Relaxed surfaces of FeSe2 (Pa-3)

Miller indices refer to the conventional cell with roughly a = 5.7 Å. A slab's termination, or an adsorbate's site, needn't be the most stable one. Unless it was free, the lattice is the bulk crystal's, which may come from another functional.

A (100) slab (8 Fe and 16 Se atoms), relaxed in LDA:
24
Lattice="5.6416 0 0 0 5.6416 0 0 0 24.0265" pbc="T T F"
Se 2.04 0.797 7.106
Se 0.781 3.618 7.106
Fe 2.763 2.781 7.903
Fe 0.057 5.602 7.903
Se 4.916 2.091 8.413
Se 3.546 4.912 8.413
Se 2.1 2.091 9.91
Se 0.721 4.912 9.91
Fe 5.64 2.815 10.589
Fe 2.822 5.636 10.589
Se 4.93 0.707 11.317
Se 3.532 3.528 11.317
Se 2.109 0.707 12.709
Se 0.711 3.528 12.709
Fe 2.819 2.815 13.437
Fe 0.001 5.636 13.437
Se 4.92 2.091 14.116
Se 3.542 4.912 14.116
Se 2.095 2.091 15.613
Se 0.726 4.912 15.613
Fe 5.584 2.781 16.123
Fe 2.878 5.602 16.123
Se 4.86 0.797 16.921
Se 3.602 3.618 16.921

A (211) slab (20 Fe and 40 Se atoms), relaxed in LDA with the first 18 atoms held:
60
Lattice="7.9784 0 0 0 9.7715 0 0 0 25.6558" pbc="T T F"
Se 0.988 5.297 11.106
Se 2.982 7.732 11.095
Fe 0 3.257 11.676
Fe 3.989 3.257 11.676
Se 6.991 1.217 12.247
Se 4.996 8.554 12.258
Se 1.995 0.395 12.828
Se 1.995 2.862 12.828
Se 3.989 5.297 12.817
Fe 1.995 6.514 12.828
Fe 5.984 6.514 12.828
Se 0 7.732 12.839
Se 4.977 2.04 13.409
Se 6.971 4.475 13.398
Fe 0 0 13.979
Fe 3.989 0 13.979
Se 3.002 7.732 14.55
Se 1.007 5.297 14.561
Se 7.103 6.91 7.285
Se 5.009 5.378 7.605
Se 3.953 2.322 8.058
Se 0.06 4.354 8.136
Se 2.051 6.898 8.153
Se 1.608 9.305 8.192
Fe 5.978 3.381 8.299
Fe 2.006 3.332 8.448
Fe 7.187 8.827 8.398
Se 4.917 8.589 8.747
Se 6.841 1.292 8.775
Fe 0.02 6.503 9.348
Fe 4 6.518 9.345
Se 1.001 2.037 9.959
Se 3.028 4.504 9.998
Se 3.974 1.214 10.438
Fe 1.995 0.006 10.513
Fe 5.971 0.012 10.501
Se 5.997 3.687 10.535
Se 5.999 6.153 10.508
Se 0.021 8.553 10.472
Se 0.017 1.992 14.999
Se 5.965 6.907 15.116
Se 5.945 9.347 15.142
Fe 6.035 3.24 15.207
Fe 1.967 3.252 15.157
Se 3.994 4.479 15.209
Se 3.069 1.267 15.673
Se 0.956 8.572 15.691
Fe 0.022 6.537 16.299
Fe 3.936 6.52 16.317
Se 6.976 4.573 16.881
Se 5.177 1.955 16.986
Fe 0.107 2.634 17.048
Fe 1.854 0.17 17.187
Fe 5.85 9.555 17.371
Se 2.059 3.578 17.463
Se 1.929 6.097 17.504
Se 3.733 8.68 17.565
Se 5.052 5.831 18.115
Se 6.852 7.586 18.066
Se 7.834 0.69 18.164

A (111) slab (16 Fe and 32 Se atoms), relaxed in LDA with the first 18 atoms held:
48
Lattice="7.9784 0 0 3.9892 6.9095 0 0 0 27.1686" pbc="T T F"
Se 3.002 0.57 11.545
Se 5.984 2.314 11.545
Se 2.982 4.025 11.545
Se 8.966 1.733 12.367
Se 4.996 5.188 12.367
Se 9.973 6.898 12.367
Se 7.978 4.606 13.189
Fe 0 0 13.584
Fe 3.989 0 13.584
Fe 1.995 3.455 13.584
Fe 5.984 3.455 13.584
Se 3.989 2.303 13.98
Se 1.995 0.011 14.802
Se 6.971 1.722 14.802
Se 3.002 5.177 14.802
Se 8.985 2.885 15.624
Se 5.984 4.595 15.624
Se 8.966 6.339 15.624
Se 4.426 6.494 6.51
Se 7.344 2.405 8.071
Se 9.827 4.702 8.175
Se 6.885 6.415 8.196
Fe 1.005 0.788 8.342
Fe 3.815 5.523 8.323
Se 4.94 0.649 9.073
Se 5.044 3.89 9.098
Se 2.112 2.442 9.22
Se 11.901 6.889 10.09
Fe 5.939 5.773 10.226
Fe 8.019 2.306 10.291
Fe 9.931 5.758 10.266
Fe 4.017 2.298 10.37
Se 7.941 4.598 10.656
Se 4.015 2.309 16.492
Fe 1.98 1.16 16.846
Fe 7.978 4.609 16.838
Fe 5.998 1.138 16.918
Fe 3.975 4.62 16.86
Se 4.005 6.899 17.168
Se 7.05 2.917 18.064
Se 9.922 4.574 18.052
Se 6.944 6.297 18.084
Fe 3.906 1.446 18.542
Se 4.857 3.732 18.897
Fe 4.875 5.925 18.936
Se 1.829 2.166 18.969
Se 5.698 0.343 19.104
Se 8.011 0.247 20.445

A (110) slab (12 Fe and 24 Se atoms), relaxed in LDA:
36
Lattice="5.6416 0 0 0 7.9784 0 0 0 26.0882" pbc="T T F"
Se 3.08 0.06 7.157
Se 0.66 6.974 8.009
Se 4.849 4.982 8.051
Fe 2.922 1.94 8.249
Fe 2.866 6.065 8.199
Se 5.032 1.969 8.972
Se 2.078 3.989 8.965
Fe 0.063 0.01 10.038
Fe 5.633 3.98 10.009
Se 2.157 1.017 10.118
Se 3.592 6.98 10.094
Se 0.747 5.983 11.02
Se 3.542 3.977 11.052
Se 4.966 0.998 12.041
Se 0.735 3.006 12.028
Fe 2.858 5.97 12.045
Fe 2.849 2.002 12.071
Se 4.969 5.985 13.034
Se 2.148 7.977 13.054
Fe 0.037 0.014 14.044
Fe 0.028 3.982 14.017
Se 2.145 4.986 14.048
Se 3.556 2.978 14.06
Se 0.721 2.006 15.036
Se 3.568 0.001 15.068
Se 4.978 4.967 15.97
Se 0.771 6.982 15.994
Fe 2.812 2.004 16.079
Fe 2.883 5.973 16.05
Se 4.899 1.995 17.123
Se 2.211 4.015 17.116
Fe 0.101 4.044 17.839
Fe 0.045 7.897 17.889
Se 2.028 1.001 18.037
Se 3.481 6.988 18.079
Se 0.259 5.924 18.931
